Triclinic Ag2Zn2In2TeSe5 from first principles

Ag2Zn2In2TeSe5 was modelled from AgZnInTe3 (Cm; itself a constructed crystal) by replacing 83.3% of the Te by Se in an ordered pattern.

Structure relaxed by r2SCAN in our DFT code. Also run on that structure: the hybrid HSE06 (VASP). Relaxed separately: PBEsol (our DFT code).

Computing times, on virtual CPUs of a shared AMD EPYC server
Method | k-points | One run
r2SCAN (our DFT code) | 4×4×3 | 3.5 min on 1 CPU
PBEsol (our DFT code) | 4×4×3 | 1.9 min on 1 CPU
HLE17 (VASP) | 4×4×3 | not given
r2SCAN+D4+SOC (our DFT code) | 4×4×3 | 5.9 min on 4 CPUs
HSE06 (VASP) | 2×2×2 | not given
HISS (our DFT code) | 2×2×2 | 2.4 min on 1 CPU
One run is the wall time to compute the 12-atom cell from scratch, at fixed geometry with those k-points, plus any analysis of its bands, orbitals and charges, which differs between methods. Semilocal runs correct the energies, forces and stresses of HISS (our DFT code) for a coarse k-mesh, and a single run's time leaves them out.

Spin-orbit coupling is left out of the properties listed below, though the crystal holds Te.

The crystal is triclinic (P1). Its primitive cell in extended XYZ format, in Å:
12
Lattice="-4.4284 -2.1125 -5.4449 -7.0462 2.1118 0.0476 2.6176 4.2226 -5.4912" pbc="T T T"
Zn -1.333 4.134 -7.248
Zn -8.361 2.204 -7.208
Ag -1.816 2.11 -10.907
Ag -4.535 2.106 -5.544
In -5.127 4.219 -9.03
In -0.59 2.112 -3.588
Se -7.148 2.102 -5.041
Se -0.065 4.231 -5.087
Se -3.736 4.228 -6.872
Se -3.692 -0.008 -6.849
Se -7.691 4.226 -8.457
Te -3.31 2.112 -3.067

Property | r2SCAN | HSE06 | PBEsol
Band gap (eV) | 0.41 | 0.97 | 0.00
Formation energy (eV/atom) | −0.582 | n/a | −0.416
Volume per atom (Å³) | 27.15 | n/a | 26.48
Bulk modulus (GPa) | n/a | n/a | 54
Harmonic-mean electron mass (m_e) | 0.076 | n/a | n/a

In r2SCAN the valence edge is mainly Se p and Ag d; the conduction edge is mainly In s, Ag s and Se s. The hybrid HISS in our DFT code disagrees on the band gap, giving 1.39 eV.

At 0 K, r2SCAN finds no imaginary vibration at the zone centre. Its r2SCAN energy of mixing from AgZnInTe3 and AgZnInSe3 in the Cm structure is +6 meV/atom.